Relaxed point defects in SrNdSbS4 (Pnma)

Each is one defect in a periodic cell, named by the atoms that it adds and removes. Nearby atoms may have rearranged, and its site needn't be the most stable one. Unless it was free, the lattice is the bulk crystal's, which may come from another functional.

S in place of one Nd atom (Nd11S49Sb12Sr12, charge -3), loosely relaxed in r2SCAN+rVV10:
84
Lattice="11.5838 0 0 0 12.2156 0 0 0 14.5269" pbc="T T T"
S 2.038 3.014 0.078
S 2.065 7.065 0.116
S 2.045 11.26 0.072
S 5.175 3.065 1.319
S 5.181 7.143 1.322
S 5.172 11.204 1.294
Nd 7.083 1.023 1.379
Nd 7.107 5.099 1.387
Nd 7.106 9.165 1.361
Sb 10.81 7.116 1.53
Sb 10.787 2.97 1.575
Sb 10.801 11.241 1.579
Sr 3.098 9.167 2.193
Sr 3.078 1.053 2.298
Sr 3.127 5.102 2.257
S 8.586 3.054 2.808
S 8.624 7.115 2.78
S 8.581 11.195 2.771
S 0.053 0.997 3.023
S 0.112 5.082 2.994
S 0.126 9.22 2.977
S 5.94 1.008 4.181
S 5.951 5.195 4.153
S 5.885 9.188 4.167
S 2.827 11.191 4.325
S 2.802 3.076 4.44
S 2.747 7.193 4.447
Sr 9.001 1.019 5.07
Sr 8.907 5.094 5.076
Sr 8.742 9.035 5.05
Sb 4.967 3.106 5.63
Sb 4.964 7.156 5.63
Sb 4.96 11.243 5.579
Nd 1.265 5.036 5.843
S 10.899 3.117 5.946
S 11.005 7.174 5.881
Nd 1.212 9.483 5.912
S 10.508 10.971 5.936
S 1.629 0.134 6.784
S 7.829 7.095 7.142
S 7.789 2.899 7.234
S 3.778 5.089 7.332
S 7.619 11.358 7.3
S 3.795 9.109 7.377
S 4.373 1.223 7.586
S 0.701 0.935 8.508
Nd 10.288 3.044 8.623
S 0.632 5.1 8.609
Nd 10.273 7.131 8.597
S 0.6 9.159 8.666
Nd 10.216 11.177 8.666
Sb 6.598 1.115 8.806
Sb 6.525 5.133 8.908
Sb 6.502 9.257 8.863
Sr 2.79 11.21 9.28
Sr 2.762 3.078 9.389
Sr 2.681 7.138 9.409
S 8.792 5.104 10.064
S 8.759 9.147 10.077
S 9.058 1.03 10.191
S 5.642 7.121 10.319
S 5.66 3.231 10.393
S 5.644 11.105 10.355
S 11.527 3.073 11.435
S 11.45 7.129 11.49
S 11.457 11.142 11.526
S 2.985 1.019 11.641
S 2.971 5.104 11.682
S 2.953 9.156 11.679
Sr 8.483 3.064 12.279
Sr 8.457 7.127 12.303
Sr 8.474 11.211 12.292
Sb 0.821 1.013 12.934
Sb 0.785 5.084 12.917
Sb 0.759 9.17 12.918
S 6.384 1.026 13.144
Nd 4.471 3.066 13.108
Nd 4.461 7.132 13.118
Nd 4.461 11.196 13.085
S 6.39 5.108 13.2
S 6.38 9.16 13.169
S 9.501 1.077 14.382
S 9.526 5.133 14.381
S 9.502 9.112 14.361

S in place of one Nd atom (Nd11S49Sb12Sr12, charge -2, atomic moments summing to 0.7 μB), loosely relaxed in r2SCAN+rVV10:
84
Lattice="11.5838 0 0 0 12.2156 0 0 0 14.5269" pbc="T T T"
S 2.032 3.024 0.066
S 2.038 7.067 0.091
S 2.038 11.246 0.073
S 5.17 3.066 1.314
S 5.171 7.138 1.322
S 5.167 11.199 1.306
Nd 7.078 1.02 1.388
Nd 7.101 5.101 1.385
Nd 7.101 9.17 1.371
Sb 10.783 2.971 1.578
Sb 10.792 7.109 1.554
Sb 10.806 11.246 1.594
Sr 3.105 5.098 2.228
Sr 3.079 9.17 2.181
Sr 3.072 1.043 2.29
S 8.581 3.062 2.803
S 8.604 7.132 2.807
S 8.588 11.205 2.795
S 0.057 1.011 3.029
S 0.107 5.089 3.007
S 0.112 9.224 3.013
S 5.933 1.016 4.18
S 5.941 5.146 4.181
S 5.939 9.157 4.178
S 2.783 3.081 4.411
S 2.772 7.18 4.439
S 2.831 11.19 4.351
Sr 9.011 1.049 5.054
Sr 8.908 5.111 5.07
Sr 8.865 9.13 5.058
Sb 4.934 3.117 5.6
Sb 4.979 7.147 5.644
Sb 4.998 11.209 5.552
Nd 1.272 5.03 5.842
S 11.025 7.183 5.897
Nd 1.289 9.382 5.91
S 10.893 3.128 5.957
S 10.734 11.126 5.967
S 1.599 0.275 6.784
S 7.851 7.126 7.13
S 7.759 2.918 7.214
S 7.699 11.296 7.247
S 3.772 5.091 7.336
S 3.796 9.114 7.373
S 4.179 1.087 7.565
S 0.702 0.964 8.559
Nd 10.249 3.073 8.619
S 0.626 5.098 8.611
Nd 10.279 7.136 8.616
S 0.612 9.172 8.657
Nd 10.205 11.164 8.688
Sb 6.567 1.07 8.774
Sb 6.536 5.117 8.88
Sb 6.525 9.223 8.856
Sr 2.78 11.181 9.334
Sr 2.75 3.081 9.401
Sr 2.679 7.134 9.42
S 8.928 1.028 10.13
S 8.78 5.109 10.066
S 8.756 9.143 10.091
S 5.677 3.164 10.344
S 5.64 7.113 10.303
S 5.668 11.126 10.34
S 11.51 3.042 11.419
S 11.454 7.13 11.482
S 11.44 11.164 11.512
S 2.982 1.013 11.648
S 2.973 5.096 11.671
S 2.955 9.158 11.682
Sr 8.486 3.061 12.289
Sr 8.465 7.13 12.318
Sr 8.464 11.208 12.316
Sb 0.816 1.018 12.937
Sb 0.785 5.08 12.91
Sb 0.751 9.17 12.915
Nd 4.47 3.059 13.102
Nd 4.461 7.125 13.113
Nd 4.464 11.198 13.095
S 6.385 1.026 13.154
S 6.392 5.098 13.184
S 6.375 9.155 13.169
S 9.504 1.077 14.392
S 9.529 5.147 14.393
S 9.503 9.127 14.373

S in place of one Sb atom (Nd12S49Sb11Sr12, charge +1), loosely relaxed in r2SCAN+rVV10:
84
Lattice="11.5838 0 0 0 12.2156 0 0 0 14.5269" pbc="T T T"
S 2.044 3.273 0.119
S 2.046 10.974 0.121
S 5.131 7.12 1.288
Nd 7.101 1.016 1.423
S 5.173 3.042 1.359
Nd 7.097 5.073 1.412
Nd 7.096 9.167 1.412
S 5.176 11.202 1.36
Sb 10.778 3.034 1.554
Sb 10.778 11.205 1.556
Sb 10.779 7.122 1.686
Sr 3.023 1.013 2.12
Sr 3.134 5.076 2.254
Sr 3.133 9.168 2.25
S 8.603 3.061 2.845
S 8.6 11.185 2.844
S 8.566 7.12 2.861
S 0.115 1.016 3.024
S 0.114 5.112 3.061
S 0.113 9.138 3.063
S 5.92 1.018 4.225
S 5.906 5.094 4.214
S 5.906 9.157 4.214
S 2.803 3.046 4.419
S 2.803 11.201 4.417
S 2.797 7.125 4.451
Sr 8.882 1.014 5.065
Sr 8.884 5.088 5.096
Sr 8.885 9.156 5.092
Sb 5.01 3.048 5.649
Sb 5.011 11.198 5.646
Sb 4.991 7.122 5.68
Nd 1.304 1.017 5.818
S 10.962 3.053 5.9
Nd 1.299 5.087 5.872
Nd 1.3 9.163 5.873
S 10.962 11.198 5.902
S 10.965 7.126 5.99
S 7.816 3.078 7.171
S 7.814 11.158 7.169
S 3.762 1.02 7.327
S 7.822 7.122 7.266
S 3.77 5.11 7.353
S 3.77 9.144 7.352
S 0.628 1.016 8.555
Nd 10.26 3.022 8.617
S 0.606 5.041 8.642
S 0.604 9.207 8.642
Nd 10.259 11.227 8.619
Nd 10.299 7.123 8.744
Sb 6.547 1.018 8.885
Sb 6.62 5.088 8.879
Sb 6.621 9.168 8.878
Sr 2.743 3.065 9.357
Sr 2.69 7.126 9.441
Sr 2.743 11.185 9.354
S 8.766 1.019 10.101
S 8.82 5.039 10.153
S 8.82 9.21 10.152
S 5.635 3.001 10.332
S 5.698 7.122 10.312
S 5.634 11.243 10.331
S 11.581 2.754 11.503
S 11.496 7.122 11.485
S 11.579 11.495 11.502
S 2.803 1.015 11.694
S 3.004 5.083 11.659
S 3.003 9.167 11.659
S 0.775 1.014 12.353
Sr 8.453 3.017 12.379
Sr 8.561 7.125 12.385
Sr 8.457 11.234 12.378
Sb 0.892 5.141 13.022
Sb 0.892 9.096 13.023
Nd 4.538 7.127 13.056
S 6.332 1.016 13.196
Nd 4.457 3.091 13.162
S 6.414 5.077 13.189
S 6.415 9.172 13.189
Nd 4.457 11.158 13.164
S 9.553 5.049 14.437
S 9.55 9.204 14.438
S 9.532 1.019 14.458
S 1.945 7.124 14.48

Sr in place of one S atom (Nd12S47Sb12Sr13, charge +2), relaxed in r2SCAN+rVV10:
84
Lattice="11.5838 0 0 0 12.2156 0 0 0 14.5269" pbc="T T T"
S 2.023 2.955 0.042
S 2.032 11.307 0.013
S 2.017 7.162 0.174
Nd 7.121 0.994 1.299
S 5.194 3.038 1.306
S 5.184 11.174 1.289
Nd 7.107 5.082 1.395
S 5.176 7.096 1.376
Nd 7.096 9.122 1.399
Sb 10.794 3.073 1.548
Sb 10.784 11.141 1.544
Sb 10.84 7.11 1.61
Sr 3.106 1.001 2.096
Sr 3.094 5.082 2.181
Sr 3.138 9.134 2.233
S 8.596 3.032 2.782
S 8.628 7.099 2.797
S 8.591 11.176 2.784
S 0.09 1.007 2.994
S 0.125 5.056 3.035
S 0.129 9.162 3.035
S 5.956 0.996 4.123
S 5.968 9.025 4.225
S 5.955 5.092 4.256
S 2.831 3.007 4.353
S 2.811 11.22 4.376
S 2.842 7.083 4.461
Sr 9.009 1.001 4.925
Sr 8.956 5.103 5.003
Sr 8.942 9.103 4.988
Sb 5.008 2.846 5.541
Sb 5.184 7.138 5.561
Nd 1.265 0.995 5.654
Sb 4.864 11.537 5.739
S 11 3.05 5.914
Nd 1.364 5.055 5.88
S 11.011 7.107 5.881
Nd 1.359 9.135 5.858
S 10.998 11.171 5.927
S 7.803 7.135 7.011
S 7.938 2.9 7.129
S 7.957 11.335 7.148
S 3.679 9.375 7.459
S 3.604 4.569 7.577
S 1.056 1.038 8.465
Sb 7.176 0.975 8.539
Sr 4.149 1.368 8.575
S 0.489 5.225 8.58
Nd 10.088 7.148 8.579
S 0.54 9.035 8.586
Nd 10.353 3.102 8.651
Nd 10.405 11.154 8.676
Sb 6.4 5.094 8.847
Sb 6.39 9.188 8.8
Sr 2.714 7.104 9.388
Sr 2.415 10.885 9.751
Sr 2.197 3.412 9.945
S 8.682 5.064 10.001
S 8.68 9.228 10.011
S 9.016 1.018 10.123
S 5.476 11.184 10.141
S 5.632 7.144 10.238
S 5.593 3.186 10.306
S 11.378 3.175 11.523
S 11.426 7.128 11.532
S 11.482 11.118 11.464
S 3.009 1.039 11.612
S 2.961 9.045 11.806
S 2.95 5.242 11.873
Sr 8.471 3.103 12.332
Sr 8.476 7.133 12.289
Sr 8.541 11.158 12.354
Sb 0.839 1.003 13.023
Sb 0.689 5.191 13.037
Sb 0.73 9.093 12.993
S 6.432 1.013 13.085
Nd 4.514 3.079 13.101
Nd 4.518 11.191 13.06
S 6.416 5.123 13.176
Nd 4.505 7.147 13.221
S 6.427 9.161 13.15
S 9.608 1 14.368
S 9.544 5.085 14.418
S 9.552 9.148 14.43

Sr in place of one S atom (Nd12S47Sb12Sr13, charge +4), relaxed in r2SCAN+rVV10:
84
Lattice="11.5838 0 0 0 12.2156 0 0 0 14.5269" pbc="T T T"
S 2.14 7.128 0.174
S 2.308 2.969 0.302
S 2.306 11.298 0.299
Nd 7.272 1.016 1.226
S 5.352 3.042 1.272
Nd 7.201 5.089 1.347
Nd 7.202 9.159 1.344
S 5.352 11.208 1.269
S 5.291 7.126 1.422
Sb 10.843 3.154 1.529
Sb 10.843 11.108 1.528
Sb 10.856 7.131 1.567
Sr 3.271 5.082 2.286
Sr 3.268 9.168 2.28
Sr 3.445 1.018 2.387
S 8.695 3.042 2.756
S 8.645 7.124 2.813
S 8.694 11.208 2.755
S 0.248 1.017 2.862
S 0.207 5.067 2.965
S 0.205 9.184 2.964
S 5.965 1.02 4.18
S 5.904 4.909 4.275
S 5.9 9.349 4.272
S 2.804 7.125 4.398
S 2.876 3.013 4.532
S 2.876 11.239 4.529
Sr 8.852 1.016 5.019
Sr 8.865 5.093 5.013
Sr 8.862 9.153 5.011
Nd 1.109 1.018 5.574
Sb 5.16 3.045 5.661
Sb 5.154 11.207 5.664
S 10.933 3.082 5.803
Nd 1.295 5.109 5.78
Sb 4.867 7.129 5.842
S 10.917 7.125 5.817
Nd 1.294 9.141 5.776
S 10.931 11.171 5.802
S 7.819 3.065 7.084
S 7.744 7.126 7.113
S 7.815 11.18 7.087
S 3.761 5.221 7.317
S 3.761 9.042 7.314
S 0.823 1.017 8.479
Nd 10.244 3.177 8.497
S 0.617 5.159 8.472
Nd 10.225 7.122 8.534
S 0.617 9.09 8.467
Nd 10.245 11.071 8.495
Sb 6.55 1.011 8.786
Sb 6.547 5.153 8.774
Sb 6.552 9.084 8.768
Sr 2.69 7.128 9.477
Sr 2.618 3.252 9.568
Sr 2.619 11.003 9.565
S 8.818 1.017 9.946
S 8.731 5.118 9.978
S 8.733 9.129 9.977
S 5.614 2.995 10.186
S 5.612 11.252 10.184
S 5.676 7.121 10.262
Sr 11.42 1.014 11.266
S 11.366 3.67 11.313
S 11.364 10.574 11.306
S 11.567 7.126 11.566
S 2.879 1.02 11.785
S 3.04 5.125 11.772
S 3.04 9.132 11.771
Sr 8.503 3.156 12.281
Sr 8.516 7.126 12.274
Sr 8.502 11.096 12.278
S 6.493 1.021 13.031
Sb 0.811 5.226 12.988
Sb 0.811 9.027 12.987
Nd 4.632 3.048 13.068
S 6.47 5.114 13.136
S 6.471 9.142 13.133
Nd 4.63 11.21 13.066
Nd 4.544 7.129 13.182
Sb 1.325 1.028 13.854
S 9.632 1.01 14.167
S 9.616 5.13 14.402
S 9.618 9.112 14.4

Sr in place of one S atom (Nd12S47Sb12Sr13, charge -2), loosely relaxed in r2SCAN+rVV10:
84
Lattice="11.5838 0 0 0 12.2156 0 0 0 14.5269" pbc="T T T"
S 2.345 3.121 0.117
S 2.182 7.155 0.102
S 2.349 11.21 0.197
Nd 7.275 1.035 1.131
S 5.37 3.014 1.185
S 5.252 7.126 1.214
S 5.37 11.263 1.229
Nd 7.16 5.13 1.341
Nd 7.166 9.143 1.312
Sb 10.803 7.033 1.444
Sb 10.808 11.134 1.686
Sb 10.88 2.965 1.763
Sr 3.281 5.049 2.247
Sr 3.27 9.16 2.196
Sr 3.422 1.07 2.319
S 8.692 7.137 2.75
S 8.575 3.042 2.768
S 8.557 11.216 2.778
S 0.147 5.089 2.957
S 0.164 9.217 2.983
S 11.323 0.983 3.306
S 5.993 9.016 4.017
S 5.973 5.085 4.075
S 2.622 3.037 4.275
S 2.845 7.136 4.329
S 2.811 11.198 4.377
S 5.769 1.144 4.526
Sr 8.875 5.087 4.976
Sr 8.91 9.168 4.972
Sr 8.841 1.052 5.06
Sb 5.196 6.999 5.39
Nd 1.284 1.089 5.688
S 11.022 7.113 5.744
Sb 4.967 11.144 5.725
Nd 1.427 5.082 5.767
Nd 1.325 9.157 5.774
S 10.952 3.118 5.91
S 10.974 11.199 5.891
Sb 4.508 1.691 6.602
S 7.89 7.13 6.912
S 7.821 11.359 7.116
S 7.883 2.949 7.179
S 3.698 9.232 7.304
S 3.757 5.201 7.375
S 0.887 1.05 8.507
Sb 6.631 1.122 8.546
S 0.634 5.179 8.484
Nd 10.246 7.125 8.452
S 0.605 9.117 8.481
Nd 10.319 3.141 8.622
Sb 6.469 5.14 8.647
Nd 10.292 11.174 8.597
Sb 6.483 9.13 8.74
Sr 2.702 7.161 9.332
Sr 2.8 3.262 9.377
Sr 2.78 11.093 9.396
S 8.707 5.186 9.896
S 8.719 9.116 9.894
S 9.201 1.039 10.149
S 5.694 3.247 10.146
S 5.658 7.135 10.172
S 5.664 11.03 10.154
S 11.295 3.69 11.346
S 11.296 10.607 11.315
S 3.221 1.044 11.416
Sr 0.34 1.04 11.466
S 11.536 7.151 11.528
S 3.009 5.155 11.645
S 3.005 9.158 11.655
Sr 8.487 3.146 12.152
Sr 8.522 7.149 12.209
Sr 8.499 11.154 12.172
S 6.493 1.033 12.946
Nd 4.577 3.048 12.93
Sb 0.837 5.219 12.94
Sb 0.828 9.071 12.933
Nd 4.567 11.251 12.948
Nd 4.527 7.143 13.048
S 6.473 5.126 13.088
S 6.458 9.165 13.082
S 9.565 1.069 14.127
S 9.602 5.224 14.383
S 9.605 9.192 14.393
Sb 0.903 1.048 14.483

Sr in place of one S atom (Nd12S47Sb12Sr13, charge -4), loosely relaxed in r2SCAN+rVV10:
84
Lattice="11.5838 0 0 0 12.2156 0 0 0 14.5269" pbc="T T T"
S 2.338 3.164 0.086
S 2.202 7.157 0.089
S 2.324 11.233 0.166
S 5.323 11.158 1.141
S 5.349 3.064 1.154
S 5.25 7.115 1.197
Nd 7.183 0.986 1.279
Nd 7.166 5.13 1.34
Nd 7.175 9.113 1.294
Sb 10.843 6.984 1.468
Sb 10.825 11.072 1.643
Sb 10.878 2.893 1.766
Sr 3.272 9.169 2.188
Sr 3.465 1.084 2.311
Sr 3.289 5.057 2.25
S 8.584 3.072 2.787
S 8.719 7.128 2.752
S 8.622 11.134 2.761
S 0.173 5.1 2.955
S 0.202 9.186 2.977
S 11.297 0.953 3.317
S 6.032 0.972 3.958
S 6.042 9.016 3.973
S 5.992 5.125 4.065
S 2.604 3.04 4.249
S 2.867 7.15 4.335
S 2.818 11.256 4.332
Sr 8.882 5.087 4.999
Sr 8.925 9.163 4.994
Sr 8.805 1.047 5.056
Sb 5.215 7.052 5.386
Sb 5.115 11.43 5.49
Nd 1.293 1.101 5.717
Nd 1.458 5.075 5.777
S 11.059 7.135 5.772
Nd 1.394 9.19 5.801
S 10.949 3.131 5.918
S 10.986 11.188 5.895
S 7.905 7.12 6.951
S 7.806 11.313 7.1
Sb 4.128 1.304 7.151
S 7.84 3.007 7.176
S 3.759 9.223 7.311
S 3.78 5.23 7.376
S 0.714 1.052 8.548
S 0.634 5.165 8.494
Nd 10.284 7.146 8.475
S 0.619 9.156 8.5
Sb 6.485 1.162 8.632
Nd 10.27 3.14 8.622
Sb 6.485 5.148 8.618
Nd 10.259 11.184 8.592
Sb 6.467 9.161 8.705
Sr 2.734 7.192 9.304
Sr 2.868 11.184 9.299
Sr 2.79 3.239 9.363
S 8.71 5.203 9.912
S 8.713 9.115 9.894
S 9.152 1.048 10.193
S 5.725 3.247 10.184
S 5.667 7.143 10.17
S 5.737 11.03 10.222
S 11.242 10.616 11.35
S 11.275 3.68 11.371
Sr 0.317 1.033 11.458
S 3.193 1.055 11.461
S 11.535 7.153 11.509
S 3.004 5.161 11.636
S 2.99 9.171 11.637
Sr 8.482 3.135 12.206
Sr 8.526 7.157 12.202
Sr 8.461 11.168 12.194
Nd 4.586 3.055 12.928
Sb 0.834 5.215 12.933
Sb 0.811 9.086 12.913
Nd 4.566 11.24 12.925
S 6.479 1.032 13.018
Nd 4.536 7.147 13.026
S 6.483 5.139 13.081
S 6.474 9.136 13.068
S 9.519 1.085 14.252
S 9.598 5.229 14.374
S 9.611 9.211 14.376
Sb 0.899 1.086 14.463

Sr in place of one S atom (Nd12S47Sb12Sr13, charge +3, atomic moments summing to 0.4 μB), loosely relaxed in r2SCAN+rVV10:
84
Lattice="11.5838 0 0 0 12.2156 0 0 0 14.5269" pbc="T T T"
S 2.15 7.13 0.176
S 2.325 2.984 0.314
S 2.323 11.284 0.313
Nd 7.281 1.02 1.232
S 5.365 3.045 1.283
S 5.368 11.207 1.278
Nd 7.207 5.102 1.354
S 5.289 7.125 1.377
Nd 7.208 9.143 1.353
Sb 10.837 3.156 1.543
Sb 10.838 11.107 1.544
Sb 10.848 7.13 1.552
Sr 3.286 5.089 2.299
Sr 3.283 9.161 2.291
Sr 3.458 1.018 2.411
S 8.689 3.043 2.77
S 8.662 7.122 2.817
S 8.685 11.208 2.765
S 0.261 1.018 2.858
S 0.215 5.066 2.964
S 0.212 9.183 2.964
S 5.967 1.02 4.204
S 5.9 4.991 4.257
S 5.896 9.267 4.251
S 2.806 7.126 4.406
S 2.862 3.02 4.523
S 2.861 11.23 4.514
Sr 8.845 1.015 5.032
Sr 8.864 5.095 5.023
Sr 8.86 9.152 5.016
Nd 1.151 1.016 5.611
Sb 5.136 3.037 5.69
Sb 5.128 11.212 5.691
S 10.936 3.064 5.811
Nd 1.302 5.101 5.791
Sb 4.935 7.128 5.765
S 10.93 7.126 5.812
Nd 1.301 9.15 5.787
S 10.932 11.185 5.811
S 7.789 3.046 7.076
S 7.755 7.129 7.091
S 7.786 11.196 7.082
S 3.756 5.173 7.323
S 3.755 9.093 7.318
S 0.833 1.02 8.49
Nd 10.227 3.142 8.523
S 0.609 5.147 8.483
Nd 10.227 7.118 8.528
S 0.606 9.1 8.478
Nd 10.228 11.113 8.527
Sb 6.401 1.013 8.678
Sb 6.53 5.142 8.785
Sb 6.532 9.099 8.78
Sr 2.693 7.128 9.439
Sr 2.66 3.24 9.524
Sr 2.66 11.015 9.52
S 8.882 1.021 9.973
S 8.727 5.12 9.975
S 8.729 9.124 9.969
S 5.611 3.026 10.2
S 5.611 11.224 10.201
S 5.656 7.12 10.259
Sr 11.452 1.01 11.282
S 11.359 3.674 11.325
S 11.352 10.564 11.318
S 11.561 7.126 11.566
S 3.037 5.119 11.748
S 3.036 9.138 11.746
S 2.878 1.022 11.818
Sr 8.492 3.132 12.248
Sr 8.49 11.12 12.239
Sr 8.519 7.126 12.265
S 6.479 1.02 13.041
Sb 0.824 5.229 12.976
Sb 0.824 9.025 12.977
Nd 4.63 3.062 13.068
S 6.473 5.118 13.134
S 6.475 9.14 13.132
Nd 4.625 11.196 13.066
Nd 4.531 7.13 13.16
Sb 1.336 1.028 13.903
S 9.625 1.007 14.176
S 9.611 5.135 14.397
S 9.614 9.107 14.396

Sr in place of one S atom (Nd12S47Sb12Sr13, charge -1, atomic moments summing to 0.5 μB), relaxed in r2SCAN+rVV10:
84
Lattice="11.5838 0 0 0 12.2156 0 0 0 14.5269" pbc="T T T"
S 2.176 7.153 0.111
S 2.33 3.046 0.221
S 2.333 11.256 0.257
Nd 7.279 1.027 1.098
S 5.38 3.019 1.2
S 5.243 7.131 1.223
S 5.365 11.264 1.244
Nd 7.146 5.143 1.345
Nd 7.144 9.143 1.328
Sb 10.798 7.072 1.435
Sb 10.786 11.042 1.601
Sb 10.851 3.133 1.686
Sr 3.272 9.15 2.229
Sr 3.298 5.072 2.278
Sr 3.474 1.079 2.398
S 8.691 7.144 2.75
S 8.615 3.039 2.751
S 8.598 11.23 2.763
S 0.137 5.107 2.959
S 0.153 9.192 2.963
S 0.029 1.022 3.06
S 5.993 9.012 4.022
S 5.976 5.093 4.078
S 2.667 3.081 4.317
S 2.841 7.137 4.352
S 2.836 11.194 4.398
S 5.798 1.124 4.523
Sr 8.908 1.047 5.029
Sr 8.864 5.094 4.992
Sr 8.892 9.169 4.99
Sb 5.207 7 5.41
Nd 1.297 1.093 5.661
S 11.012 7.121 5.743
Nd 1.427 5.094 5.795
Nd 1.329 9.162 5.787
Sb 4.993 11.137 5.75
S 10.983 11.217 5.848
S 10.961 3.105 5.88
Sb 4.508 1.715 6.578
S 7.863 7.124 6.926
S 7.832 11.354 7.094
S 7.899 2.943 7.162
S 3.699 9.235 7.323
S 3.758 5.203 7.398
Nd 10.234 7.129 8.443
S 0.895 1.045 8.505
Sb 6.646 1.128 8.511
S 0.628 5.184 8.498
S 0.601 9.111 8.485
Nd 10.326 3.146 8.599
Nd 10.29 11.158 8.558
Sb 6.443 5.131 8.653
Sb 6.457 9.134 8.744
Sr 2.708 7.162 9.347
Sr 2.783 3.264 9.403
Sr 2.772 11.084 9.417
S 8.703 5.178 9.886
S 8.707 9.117 9.884
S 9.21 1.034 10.111
S 5.683 3.221 10.154
S 5.665 7.13 10.184
S 5.66 11.038 10.176
S 11.284 10.593 11.322
Sr 0.26 1.032 11.427
S 11.29 3.685 11.36
S 3.142 1.037 11.505
S 11.525 7.143 11.546
S 2.994 5.143 11.685
S 2.991 9.157 11.687
Sr 8.462 3.138 12.128
Sr 8.46 11.154 12.133
Sr 8.484 7.138 12.183
S 6.474 1.035 12.937
Sb 0.808 5.223 12.946
Sb 0.807 9.063 12.936
Nd 4.573 3.043 12.958
Nd 4.573 11.248 12.968
S 6.464 5.12 13.097
Nd 4.527 7.139 13.062
S 6.457 9.16 13.098
S 9.559 1.034 14.082
Sb 0.924 1.037 14.43
S 9.588 5.196 14.396
S 9.584 9.175 14.409

Sr in place of one S atom (Nd12S47Sb12Sr13, charge -3, atomic moments summing to 0.5 μB), relaxed in r2SCAN+rVV10:
84
Lattice="11.5838 0 0 0 12.2156 0 0 0 14.5269" pbc="T T T"
S 2.347 3.157 0.115
S 2.189 7.153 0.092
S 2.326 11.246 0.162
S 5.32 11.159 1.148
S 5.35 3.056 1.17
S 5.248 7.12 1.21
Nd 7.181 0.983 1.272
Nd 7.163 5.128 1.34
Nd 7.173 9.117 1.29
Sb 10.847 6.986 1.474
Sb 10.827 11.065 1.623
Sb 10.861 2.908 1.737
Sr 3.257 9.163 2.181
Sr 3.445 1.074 2.312
Sr 3.303 5.047 2.278
S 8.579 3.064 2.786
S 8.715 7.124 2.753
S 8.626 11.138 2.752
S 0.185 5.063 2.963
S 0.198 9.183 2.973
S 11.327 0.97 3.29
S 6.011 0.958 3.998
S 6.029 9.038 3.987
S 5.99 5.132 4.082
S 2.865 7.143 4.347
S 2.813 11.238 4.335
S 2.707 3.012 4.362
Sr 8.818 1.03 5.03
Sr 8.882 5.093 4.986
Sr 8.928 9.156 4.984
Sb 5.212 7.05 5.404
Sb 5.113 11.365 5.475
Nd 1.247 1.089 5.701
Nd 1.449 5.074 5.791
S 11.052 7.124 5.768
Nd 1.379 9.179 5.793
S 10.936 3.132 5.918
S 10.971 11.175 5.888
S 7.9 7.121 6.945
Sb 4.192 1.439 7.027
S 7.803 11.336 7.109
S 7.835 2.951 7.175
S 3.74 9.273 7.313
S 3.789 5.215 7.389
S 0.751 1.036 8.537
S 0.638 5.173 8.497
Nd 10.272 7.147 8.471
S 0.614 9.146 8.493
Sb 6.58 1.194 8.623
Nd 10.287 3.146 8.624
Sb 6.472 5.178 8.648
Nd 10.258 11.169 8.587
Sb 6.46 9.18 8.697
Sr 2.73 7.193 9.311
Sr 2.809 11.146 9.346
Sr 2.779 3.257 9.392
S 8.716 5.199 9.907
S 8.7 9.123 9.89
S 9.14 1.051 10.166
S 5.739 3.258 10.191
S 5.667 7.152 10.169
S 5.688 11.052 10.175
S 11.25 10.614 11.336
S 3.2 1.058 11.432
S 11.278 3.68 11.361
Sr 0.316 1.034 11.457
S 11.536 7.152 11.511
S 3.004 5.166 11.646
S 2.99 9.167 11.64
Sr 8.481 3.141 12.211
Sr 8.526 7.154 12.201
Sr 8.469 11.167 12.198
Nd 4.586 3.058 12.939
Sb 0.83 5.218 12.936
Sb 0.809 9.082 12.915
Nd 4.567 11.242 12.926
S 6.474 1.032 13.01
Nd 4.533 7.147 13.04
S 6.479 5.143 13.087
S 6.474 9.143 13.059
S 9.512 1.066 14.236
S 9.599 5.226 14.378
S 9.623 9.192 14.383
Sb 0.901 1.094 14.455
